Relaxed structures from a DFT study of interstitial H in amorphous In-Ga-Zn oxide (In:Ga:Zn = 1:3:6)

They can include metastable forms and reference structures, such as a clean host or a free molecule. Learned potentials proposed many of the starting structures, and made any amorphous part.

A periodic cell (Ga21HIn7O84Zn42, charge -1), relaxed in HSE06:
155
Lattice="12.5287 0 0 0 12.5287 0 0 0 12.5287" pbc="T T T"
O 10.442 5.894 0.002
O 4.784 4.338 0.119
O 1.589 5.167 0.08
Zn 11.712 1.793 0.25
Zn 3.474 5.754 0.44
In 8.581 8.82 0.511
O 6.238 1.969 0.642
Ga 9.408 12.203 0.623
O 10.48 3.097 0.949
O 7.324 5.048 0.854
O 6.723 9.686 0.886
O 3.299 9.502 0.961
Zn 5.027 8.652 1.232
Ga 6.162 3.634 1.35
O 9.706 10.447 1.257
Zn 5 0.672 1.528
O 0.187 10.104 1.486
Zn 1.959 2.144 1.587
Zn 1.587 8.632 1.643
O 0.283 0.96 1.658
O 0.025 6.606 1.745
Zn 1.225 11.776 1.781
Ga 1.233 5.262 1.971
Zn 10.657 6.61 1.982
O 8.814 7.474 2.033
O 9.451 0.567 2.205
O 2.907 5.962 2.251
O 3.337 1.064 2.403
Ga 11.17 10.226 2.482
Zn 7.134 10.718 2.539
O 1.081 3.593 2.605
Zn 7.995 5.76 2.573
O 6.509 12.461 2.572
Ga 9.946 3.303 2.669
O 8.081 2.948 2.827
O 5.138 3.526 2.809
Zn 11.333 0.771 2.993
Ga 7.851 1.084 2.968
O 5.044 8.021 3.029
O 9.889 5.126 3.067
O 10.997 8.612 3.296
Ga 3.542 7.105 3.517
O 2.041 8.228 3.543
O 1.993 11.407 3.597
O 11.41 11.546 3.716
Zn 9.116 8.417 3.842
O 10.979 2.421 3.909
Ga 2.772 0.502 4.02
O 7.695 9.698 3.981
Ga 5.302 4.621 4.173
O 7.029 5.321 4.185
Zn 0.13 8.253 4.361
Zn 5.887 9.061 4.417
In 0.56 3.119 4.586
Zn 2.626 9.816 4.636
O 1.222 1.201 4.753
O 7.776 1.209 4.803
Zn 7.659 3.276 4.817
O 4.29 5.972 4.766
Zn 0.376 11.747 4.947
Zn 10.263 5.435 4.989
O 9.147 7.156 5.335
O 4.414 10.04 5.291
O 4.005 0.497 5.358
O 11.888 6.84 5.369
O 1.759 4.703 5.48
O 0.794 9.747 5.47
O 5.667 3.401 5.642
Zn 7.289 6.591 5.638
O 11.709 4.189 5.747
O 9.086 3.924 5.914
Zn 10.472 2.515 5.989
O 6.386 8.232 6.126
Ga 4.884 1.821 6.19
Ga 0.32 5.554 6.249
Ga 7.767 0.214 6.316
Zn 3.145 5.792 6.326
H 11.649 1.546 6.547
Zn 4.827 11.533 6.466
O 3.037 7.645 6.723
Zn 10.472 7.625 6.713
Zn 7.821 9.267 6.834
O 6.072 0.63 7.002
Zn 4.616 8.634 6.954
O 0.047 11.817 6.987
O 7.674 11.095 7.085
O 9.203 0.971 7.154
Ga 0.268 9.946 7.224
Zn 5.802 4.37 7.42
O 7.163 5.758 7.392
O 11.206 9.145 7.593
Zn 10.809 12.524 7.552
O 3.935 4.811 7.849
O 10.594 5.978 7.814
O 4.193 2.132 7.877
In 8.991 4.686 7.876
O 0.834 6.178 7.89
Zn 0.99 0.65 8.13
O 4.383 10.515 8.068
O 1.208 2.664 8.226
O 8.676 8.351 8.3
Ga 2.911 3.299 8.448
Zn 2.078 7.704 8.388
O 7.175 3.309 8.474
O 1.437 9.532 8.53
Zn 5.858 1.571 8.834
Zn 8.759 1.848 8.848
O 10.09 3.19 8.852
O 5.394 8.043 8.929
Ga 11.959 6.063 9.03
In 7.189 7.094 9.045
Zn 2.662 10.855 9.106
Zn 7.832 11.462 9.084
O 11.706 0.707 9.214
O 9.759 11.3 9.193
In 11.987 2.823 9.447
O 2.236 0.114 9.47
In 10.283 9.192 9.508
Zn 4.05 5.76 9.623
Ga 5.17 9.737 9.556
O 7.45 0.782 9.754
O 8.449 5.543 9.88
O 2.668 6.916 10.043
O 3.135 3.841 10.228
Ga 7.104 4.075 10.177
O 5.912 5.514 10.248
O 11.428 7.355 10.248
O 6.653 10.465 10.237
O 12.389 4.79 10.307
Ga 11.003 12.006 10.395
O 5.683 2.477 10.608
O 3.678 9.917 10.704
O 11.644 10.331 10.722
Zn 9.67 6.609 10.924
O 8.89 8.384 11.107
Zn 1.786 0.777 11.209
O 0.336 2.203 11.266
Zn 1.458 3.793 11.283
O 8.172 3.129 11.354
Zn 3.035 8.141 11.435
Ga 4.203 2.974 11.544
Ga 7.17 1.527 11.579
O 10.682 0.276 12.003
In 12.509 6.484 11.991
Zn 0.416 10.013 12.01
Zn 6.447 11.122 12.025
Zn 6.029 5.926 12.166
O 1.188 8.201 12.232
O 2.816 2.098 12.316
Ga 3.418 10.896 12.314
O 1.725 11.616 12.299
O 7.849 12.44 12.27
O 4.654 7.236 12.428
Zn 9.332 4.231 12.458
O 4.81 12.004 12.508

A periodic cell (Ga21HIn7O84Zn42, charge -1), relaxed in r2SCAN:
155
Lattice="12.5287 0 0 0 12.5287 0 0 0 12.5287" pbc="T T T"
O 10.491 5.954 0.009
O 4.861 4.384 0.092
O 1.64 5.121 0.115
O 4.74 12.049 0.07
Zn 11.78 1.841 0.284
O 6.025 2.058 0.44
Zn 3.534 5.723 0.506
In 8.488 8.928 0.583
Ga 9.415 12.284 0.675
O 7.374 5.17 0.792
O 10.599 3.201 0.931
O 6.637 9.809 0.943
O 3.255 9.5 1.079
Zn 5.002 8.672 1.297
O 9.693 10.523 1.3
Ga 6.356 3.653 1.357
O 0.18 10.059 1.512
Zn 4.952 0.779 1.573
Zn 1.964 2.122 1.627
O 0.292 0.957 1.716
Zn 1.532 8.537 1.674
O 0.079 6.634 1.753
Zn 1.204 11.746 1.845
Ga 1.239 5.24 2.01
Zn 10.694 6.683 1.973
O 8.845 7.534 2.031
O 9.457 0.694 2.237
O 2.933 5.897 2.31
O 3.312 1.079 2.507
O 8.038 3.083 2.499
Zn 7.965 5.868 2.524
Ga 11.166 10.223 2.505
O 6.523 0.133 2.576
Ga 9.955 3.388 2.614
O 1.061 3.558 2.628
Zn 7.072 10.906 2.639
O 5.21 3.538 2.755
Zn 11.324 0.815 3.024
Ga 7.875 1.266 3.028
O 9.848 5.201 3.034
O 4.997 7.987 3.077
O 10.984 8.602 3.335
Ga 3.495 7.077 3.585
O 1.974 8.165 3.596
O 1.953 11.362 3.663
O 11.383 11.57 3.716
Zn 9.086 8.511 3.826
O 7.549 9.605 3.829
O 10.948 2.503 3.927
Ga 2.739 0.454 4.103
Ga 5.245 4.633 4.132
O 6.989 5.431 4.155
Zn 0.066 8.079 4.426
Zn 5.783 9.109 4.428
In 0.6 3.064 4.63
Zn 2.541 9.745 4.682
H 8.228 11.766 4.718
O 1.16 1.103 4.849
O 7.852 1.721 4.799
Zn 7.65 3.617 4.808
O 4.274 5.961 4.837
Zn 10.112 5.683 4.939
Zn 0.308 11.691 4.984
O 11.857 6.477 5.154
O 4.318 10.047 5.336
O 4.048 0.515 5.37
O 1.695 4.72 5.424
O 9.062 7.346 5.381
O 0.688 9.646 5.491
O 5.637 3.475 5.634
Zn 7.187 6.742 5.618
O 9.171 4.196 5.838
Zn 10.311 2.551 5.902
Ga 8.035 0.18 5.968
Ga 5.096 1.782 6.13
O 6.378 8.418 6.198
O 11.915 3.636 6.261
Ga 0.177 5.336 6.311
Zn 3.063 5.725 6.366
Zn 4.752 11.573 6.484
O 3.056 7.604 6.732
O 6.325 0.513 6.816
O 9.601 0.955 6.83
Zn 10.062 7.791 6.985
Zn 4.57 8.672 7.021
Zn 7.733 9.464 6.951
O 12.365 11.772 7.009
Ga 0.221 9.901 7.246
O 7.115 5.857 7.338
O 8.311 11.198 7.251
Zn 5.757 4.452 7.407
Zn 10.366 11.649 7.476
O 11.02 9.373 7.603
O 10.56 6.07 7.753
O 0.759 6.209 7.825
O 4.419 1.994 7.861
O 3.87 4.699 7.857
In 8.972 4.705 7.878
O 4.309 10.604 8.103
Zn 0.736 0.573 8.175
O 1.321 2.519 8.279
O 7.195 3.435 8.381
Zn 2.1 7.615 8.391
O 8.634 8.401 8.37
Ga 3.063 3.059 8.491
O 1.396 9.434 8.522
Zn 6.239 1.624 8.646
Zn 9.437 1.552 8.752
O 10.187 3.293 8.819
O 5.387 8.193 8.948
Ga 11.906 6.136 9.006
In 7.108 7.107 9.052
O 11.461 0.87 9.212
Zn 2.553 10.801 9.158
Zn 7.851 11.545 9.181
In 12.116 2.958 9.443
O 9.764 11.29 9.435
O 1.978 0.005 9.522
O 7.821 0.929 9.64
Ga 5.126 9.864 9.606
Zn 3.963 5.539 9.706
In 10.289 9.231 9.682
O 8.45 5.605 9.872
O 2.669 6.833 10.048
Ga 7.128 4.09 10.135
O 5.893 5.531 10.195
O 11.38 7.423 10.235
O 3.289 3.656 10.271
O 12.417 4.903 10.3
O 6.566 10.693 10.28
O 5.822 2.436 10.475
Ga 11.107 12.089 10.466
O 11.815 10.416 10.687
O 3.628 9.925 10.761
Zn 9.624 6.656 10.981
O 8.876 8.451 11.187
Zn 1.815 0.752 11.265
O 0.398 2.221 11.283
O 8.191 3.233 11.404
Zn 1.7 3.647 11.438
Zn 3.068 8.082 11.42
Ga 7.283 1.587 11.475
Ga 4.461 2.822 11.692
In 0.041 6.432 11.949
Zn 0.472 10.002 12.048
O 10.742 0.314 12.088
Zn 6.035 5.969 12.12
Zn 6.402 11.251 12.117
O 1.222 8.177 12.216
O 7.863 0.005 12.275
O 2.893 2.074 12.375
Ga 3.397 10.871 12.414
O 1.718 11.631 12.39
Zn 9.386 4.308 12.456
O 4.652 7.272 12.456

A periodic cell (Ga21HIn7O84Zn42, charge -1), relaxed in HSE06:
155
Lattice="12.5287 0 0 0 12.5287 0 0 0 12.5287" pbc="T T T"
O 4.846 4.377 0.086
O 1.624 5.115 0.11
O 4.744 12.03 0.086
Zn 11.778 1.832 0.275
O 6.019 2.064 0.437
Zn 3.525 5.71 0.513
In 8.509 8.938 0.593
Ga 9.408 12.293 0.677
O 7.345 5.171 0.804
O 10.595 3.189 0.937
O 6.654 9.795 0.933
O 3.255 9.493 1.063
Zn 5 8.661 1.294
O 9.688 10.537 1.31
Ga 6.346 3.651 1.357
O 0.173 10.065 1.51
Zn 4.963 0.77 1.578
Zn 1.975 2.124 1.637
O 0.299 0.963 1.706
O 0.052 6.612 1.733
Zn 1.534 8.546 1.668
Zn 1.197 11.747 1.842
Zn 10.674 6.645 1.946
Ga 1.223 5.237 1.998
O 8.852 7.533 2.021
O 9.457 0.7 2.235
O 2.9 5.921 2.297
O 3.324 1.09 2.519
O 8.033 3.075 2.505
Zn 7.959 5.864 2.521
Ga 11.166 10.235 2.509
O 6.535 0.132 2.587
Ga 9.941 3.38 2.612
O 1.068 3.567 2.639
Zn 7.075 10.899 2.623
O 5.203 3.56 2.75
Zn 11.33 0.827 3.014
Ga 7.883 1.261 3.041
O 9.836 5.19 3.036
O 4.977 7.996 3.08
O 10.98 8.633 3.349
Ga 3.482 7.077 3.577
O 1.967 8.169 3.594
O 1.957 11.378 3.664
O 11.396 11.585 3.707
Zn 9.086 8.512 3.827
O 7.544 9.605 3.825
O 10.945 2.508 3.918
Ga 2.739 0.467 4.105
Ga 5.249 4.635 4.136
O 6.984 5.434 4.161
Zn 0.055 8.092 4.433
Zn 5.783 9.101 4.435
In 0.604 3.072 4.63
Zn 2.539 9.754 4.668
H 8.23 11.766 4.726
O 1.164 1.122 4.84
O 7.877 1.723 4.805
Zn 7.65 3.617 4.814
O 4.249 5.948 4.814
Zn 10.114 5.682 4.94
Zn 0.31 11.697 4.985
O 11.857 6.482 5.166
O 4.316 10.046 5.338
O 4.035 0.525 5.381
O 1.689 4.711 5.437
O 9.07 7.352 5.386
O 0.69 9.657 5.497
O 5.637 3.467 5.628
Zn 7.206 6.74 5.631
Zn 10.304 2.551 5.881
O 9.167 4.199 5.851
Ga 8.034 0.184 5.977
Ga 5.09 1.782 6.135
O 11.91 3.643 6.236
O 6.383 8.415 6.2
Ga 0.176 5.336 6.311
Zn 3.066 5.718 6.364
Zn 4.746 11.573 6.478
O 6.322 0.522 6.813
O 9.6 0.957 6.837
O 3.074 7.589 6.752
Zn 10.073 7.776 6.999
Zn 4.575 8.674 7.023
Zn 7.744 9.453 6.966
O 12.36 11.775 7.01
Ga 0.217 9.912 7.247
O 7.123 5.843 7.341
O 8.303 11.199 7.254
Zn 5.762 4.437 7.404
Zn 10.36 11.652 7.473
O 11.027 9.366 7.612
O 10.555 6.057 7.767
O 0.748 6.206 7.825
O 4.416 2 7.86
O 3.875 4.688 7.854
In 8.979 4.696 7.886
O 4.324 10.6 8.105
Zn 0.73 0.575 8.19
O 1.314 2.527 8.291
O 7.201 3.436 8.388
Zn 2.087 7.619 8.389
O 8.641 8.389 8.383
Ga 3.058 3.06 8.49
O 1.399 9.447 8.51
Zn 6.237 1.628 8.65
Zn 9.442 1.558 8.752
O 10.195 3.298 8.835
Ga 11.905 6.13 9.008
In 7.112 7.092 9.032
O 5.422 8.201 8.954
O 11.462 0.872 9.226
Zn 2.57 10.8 9.151
Zn 7.861 11.554 9.188
O 9.771 11.284 9.43
O 1.987 0.003 9.517
In 12.117 2.957 9.453
O 7.823 0.935 9.645
Ga 5.137 9.863 9.606
Zn 3.962 5.533 9.694
In 10.304 9.234 9.683
O 8.446 5.611 9.871
O 2.686 6.841 10.04
Ga 7.129 4.094 10.133
O 5.899 5.527 10.193
O 11.387 7.422 10.227
O 3.289 3.651 10.265
O 12.414 4.901 10.298
O 6.564 10.703 10.277
O 5.821 2.434 10.478
Ga 11.1 12.085 10.467
O 11.808 10.42 10.694
O 3.64 9.925 10.759
Zn 9.625 6.678 10.967
O 8.919 8.479 11.211
Zn 1.819 0.748 11.262
O 0.397 2.222 11.28
O 8.181 3.238 11.403
Zn 1.707 3.64 11.436
Zn 3.066 8.082 11.421
Ga 7.277 1.593 11.474
Ga 4.46 2.821 11.688
In 0.036 6.424 11.945
Zn 0.471 9.997 12.049
O 10.731 0.307 12.085
Zn 6.016 5.957 12.117
Zn 6.408 11.247 12.116
O 1.21 8.165 12.215
O 7.858 0.018 12.281
O 2.895 2.075 12.368
Zn 9.41 4.284 12.431
Ga 3.401 10.866 12.409
O 1.727 11.624 12.386
O 10.488 5.936 12.508
O 4.64 7.261 12.463

A periodic cell (Ga21HIn7O84Zn42, charge -1), relaxed in r2SCAN:
155
Lattice="12.5287 0 0 0 12.5287 0 0 0 12.5287" pbc="T T T"
O 4.826 4.13 0.037
In 7.73 8.38 0.002
Zn 9.276 4.39 0.065
O 1.655 5.1 0.102
O 10.476 6.063 0.109
O 4.62 12.123 0.135
Zn 11.661 1.812 0.268
Zn 3.611 5.573 0.476
Ga 9.401 12.157 0.617
O 7.35 5.077 0.822
O 6.614 1.915 0.895
O 10.6 3.277 0.934
O 6.505 9.767 1.022
O 3.15 9.561 1.161
Ga 6.192 3.675 1.26
Zn 4.848 8.675 1.333
O 0.035 10.01 1.473
O 9.407 10.531 1.504
Zn 1.914 2.035 1.642
Zn 5.029 0.656 1.741
O 0.21 0.926 1.704
Zn 1.472 8.504 1.652
O 0.238 6.655 1.784
Zn 1.073 11.685 1.841
O 9.438 0.797 2.032
Ga 1.344 5.204 2.012
Zn 10.854 6.703 2.019
O 3.061 5.787 2.319
O 8.06 7.602 2.259
Ga 10.993 10.15 2.443
H 7.146 7.835 2.509
Zn 7.512 10.721 2.479
O 3.357 1.125 2.557
O 1.06 3.531 2.616
Zn 7.98 5.616 2.596
O 6.618 12.411 2.559
Ga 7.768 1.316 2.711
Ga 10.081 3.423 2.671
O 8.228 3.179 2.825
O 5.289 3.48 2.812
Zn 11.206 0.755 2.987
O 9.932 5.292 3.014
O 5.06 7.997 3.122
O 10.837 8.43 3.158
Ga 3.564 7.018 3.581
O 2.021 8.097 3.576
O 1.935 11.351 3.627
O 11.312 11.494 3.671
Zn 8.999 8.505 3.879
O 11.038 2.467 3.952
Ga 2.758 0.422 4.113
O 7.606 9.784 4.112
Ga 5.326 4.569 4.197
O 7.024 5.372 4.265
Zn 0.076 8.01 4.349
Zn 5.792 9.217 4.461
O 7.793 1.378 4.635
In 0.644 3.029 4.627
Zn 2.526 9.703 4.635
Zn 7.716 3.379 4.79
O 1.187 1.067 4.874
O 4.329 5.908 4.856
Zn 0.279 11.665 4.897
Zn 10.06 5.686 4.963
O 11.839 6.447 5.105
O 4.054 0.482 5.416
O 1.711 4.723 5.376
O 9.033 7.33 5.426
O 0.634 9.601 5.386
O 4.267 10.035 5.373
Zn 7.126 6.736 5.644
O 5.743 3.374 5.684
O 9.157 4.139 5.837
Zn 10.393 2.585 5.923
Ga 8.026 0.295 6.075
Ga 5.123 1.717 6.203
O 6.377 8.431 6.247
O 11.971 3.63 6.287
Ga 0.195 5.341 6.266
Zn 3.077 5.711 6.349
O 8.692 11.168 6.493
Zn 4.708 11.533 6.537
O 3.063 7.588 6.694
Zn 7.864 9.522 6.716
O 6.347 0.459 6.923
O 9.561 1.1 6.859
O 12.365 11.748 6.931
Zn 10.046 7.768 7.015
Zn 4.571 8.652 7.046
Ga 0.246 9.876 7.165
Zn 10.385 11.71 7.343
O 7.118 5.836 7.381
Zn 5.77 4.404 7.452
O 11.093 9.286 7.581
O 10.573 6.038 7.732
O 3.874 4.686 7.848
O 0.775 6.178 7.792
O 4.431 1.99 7.917
In 8.957 4.715 7.866
Zn 0.746 0.55 8.098
O 1.307 2.498 8.211
O 4.35 10.632 8.191
O 8.611 8.512 8.327
Ga 3.028 3.063 8.44
Zn 2.106 7.601 8.354
O 1.472 9.446 8.402
O 7.124 3.437 8.553
Zn 6.165 1.605 8.844
Zn 9.38 1.588 8.784
O 10.135 3.331 8.865
Ga 11.933 6.095 8.985
In 7.105 7.196 9.01
O 5.309 8.161 8.982
O 11.445 0.883 9.085
Zn 2.545 10.801 9.183
O 9.733 11.33 9.303
In 12.091 2.945 9.357
O 1.938 0.006 9.497
In 10.403 9.27 9.605
O 7.825 0.961 9.706
Zn 3.979 5.548 9.71
Ga 5.12 9.836 9.678
O 8.512 5.742 9.88
O 2.636 6.806 10.013
Zn 7.985 11.586 10.018
O 3.192 3.643 10.229
Ga 7.273 4.293 10.199
O 11.463 7.388 10.203
O 12.453 4.857 10.289
O 5.879 5.528 10.261
Ga 11.134 12.113 10.348
O 6.574 10.458 10.537
O 11.958 10.497 10.476
O 5.619 1.906 10.762
O 3.592 9.928 10.811
Zn 9.678 6.834 11.037
Zn 1.656 0.708 11.246
O 0.257 2.182 11.234
O 9.366 8.758 11.339
O 8.145 3.262 11.423
Zn 1.527 3.647 11.401
Zn 3.016 8.051 11.397
Ga 4.205 2.719 11.548
Ga 7.274 1.593 11.615
In 0.057 6.432 11.938
O 10.727 0.209 12.021
Zn 0.377 9.995 12.005
Zn 6.215 6.355 12.057
O 7.892 12.366 12.087
O 1.181 8.202 12.176
Zn 6.263 11.258 12.328
O 2.698 2.039 12.35
O 1.62 11.611 12.391
O 4.488 7.219 12.504
Ga 3.314 10.893 12.453

A periodic cell (Ga21HIn7O84Zn42, charge -1), relaxed in HSE06:
155
Lattice="12.5287 0 0 0 12.5287 0 0 0 12.5287" pbc="T T T"
O 4.83 4.135 0.033
Zn 9.265 4.383 0.07
O 1.64 5.101 0.1
O 10.481 6.059 0.099
O 4.623 12.099 0.152
Zn 11.658 1.816 0.266
Zn 3.604 5.563 0.489
Ga 9.399 12.173 0.618
O 7.353 5.064 0.832
O 6.6 1.917 0.888
O 10.585 3.273 0.94
O 6.519 9.753 1.005
O 3.15 9.539 1.137
Ga 6.19 3.67 1.26
Zn 4.854 8.662 1.327
O 0.037 10.014 1.473
O 9.424 10.554 1.504
Zn 1.927 2.04 1.649
Zn 1.467 8.5 1.646
Zn 5.037 0.649 1.742
O 0.218 0.932 1.695
O 0.225 6.645 1.778
Zn 1.069 11.688 1.839
O 9.443 0.804 2.034
Ga 1.331 5.204 2.004
Zn 10.846 6.7 2.017
O 8.072 7.6 2.243
O 3.035 5.799 2.315
Ga 10.999 10.157 2.44
H 7.171 7.865 2.487
Zn 7.522 10.716 2.464
O 3.366 1.127 2.567
O 1.067 3.538 2.626
Zn 7.968 5.626 2.602
O 6.636 12.413 2.557
Ga 7.783 1.306 2.732
Ga 10.069 3.421 2.673
O 8.222 3.166 2.832
O 5.277 3.508 2.803
Zn 11.217 0.763 2.982
O 9.923 5.288 3.016
O 5.039 8.003 3.121
O 10.841 8.442 3.155
Ga 3.554 7.019 3.574
O 2.015 8.1 3.578
O 1.939 11.363 3.632
O 11.328 11.501 3.661
O 11.035 2.472 3.945
Zn 9.001 8.498 3.874
Ga 2.756 0.433 4.117
O 7.602 9.77 4.088
Ga 5.324 4.571 4.2
O 7.017 5.372 4.273
Zn 0.073 8.017 4.362
Zn 5.79 9.211 4.458
O 7.802 1.375 4.646
In 0.645 3.037 4.624
Zn 2.526 9.711 4.625
Zn 7.713 3.381 4.792
O 4.309 5.899 4.837
O 1.187 1.085 4.862
Zn 0.281 11.665 4.9
Zn 10.068 5.683 4.964
O 11.847 6.448 5.117
O 4.039 0.491 5.428
O 1.71 4.709 5.394
O 9.047 7.333 5.427
O 0.635 9.608 5.398
O 4.267 10.035 5.374
O 5.735 3.368 5.678
Zn 7.151 6.732 5.659
O 9.154 4.137 5.846
Zn 10.391 2.583 5.913
Ga 8.021 0.298 6.088
Ga 5.114 1.718 6.21
O 6.384 8.428 6.235
O 11.967 3.635 6.261
Ga 0.2 5.337 6.27
Zn 3.083 5.706 6.348
O 8.678 11.171 6.489
Zn 4.697 11.532 6.534
O 3.083 7.574 6.717
Zn 7.869 9.514 6.731
O 6.34 0.466 6.918
O 9.555 1.101 6.867
O 12.355 11.753 6.934
Zn 10.058 7.756 7.027
Zn 4.586 8.646 7.045
Ga 0.238 9.889 7.171
Zn 10.372 11.712 7.342
Zn 5.779 4.394 7.449
O 7.131 5.827 7.391
O 11.098 9.281 7.596
O 10.571 6.028 7.744
O 3.88 4.674 7.844
O 0.763 6.18 7.794
O 4.421 1.993 7.916
In 8.966 4.709 7.868
Zn 0.734 0.554 8.117
O 1.295 2.51 8.232
O 4.363 10.632 8.195
O 8.616 8.501 8.324
Ga 3.022 3.065 8.441
Zn 2.091 7.611 8.352
O 1.47 9.462 8.395
O 7.131 3.433 8.55
Zn 9.377 1.598 8.786
Zn 6.157 1.606 8.851
O 10.145 3.335 8.866
Ga 11.932 6.091 8.99
In 7.122 7.187 9.008
O 5.352 8.171 8.98
O 11.441 0.886 9.107
Zn 2.563 10.803 9.178
O 9.732 11.325 9.305
In 12.085 2.942 9.381
O 1.936 0.001 9.499
In 10.408 9.271 9.609
O 7.822 0.968 9.709
Zn 3.982 5.55 9.69
Ga 5.129 9.833 9.678
O 8.512 5.739 9.876
O 2.66 6.821 10.001
Zn 7.988 11.6 10.024
O 3.194 3.644 10.225
Ga 7.279 4.294 10.187
O 5.884 5.516 10.249
O 11.463 7.385 10.202
O 12.447 4.857 10.289
Ga 11.122 12.109 10.353
O 6.574 10.47 10.531
O 11.937 10.495 10.494
O 5.608 1.895 10.765
O 3.604 9.925 10.808
Zn 9.684 6.836 11.034
Zn 1.667 0.709 11.25
O 0.263 2.188 11.24
O 9.351 8.756 11.319
O 8.129 3.263 11.418
Zn 1.536 3.65 11.396
Zn 3.013 8.046 11.404
Ga 4.209 2.731 11.543
Ga 7.262 1.598 11.616
In 0.045 6.426 11.941
O 10.717 0.216 12.017
Zn 0.382 9.991 12.007
Zn 6.202 6.329 12.051
O 7.891 12.38 12.091
O 1.167 8.187 12.171
O 2.707 2.05 12.347
Zn 6.27 11.256 12.324
Ga 3.317 10.881 12.448
O 1.631 11.605 12.39
O 4.484 7.202 12.506
In 7.709 8.373 12.487
